Relaxed structures from a DFT study of Ti4P3 (I-43d)

They can include metastable forms and reference structures, such as a clean host or a free molecule. Learned potentials proposed many of the starting structures, and made any amorphous part.

A crystal (Ti4P3), relaxed in rev-vdW-DF2:
{"group": "I-43d", "cell": {"a": 7.399}, "sites": [["P", "12a", 0, 0.25, 0.375], ["Ti", "16c", 0.0697, 0.0697, 0.0697]]}
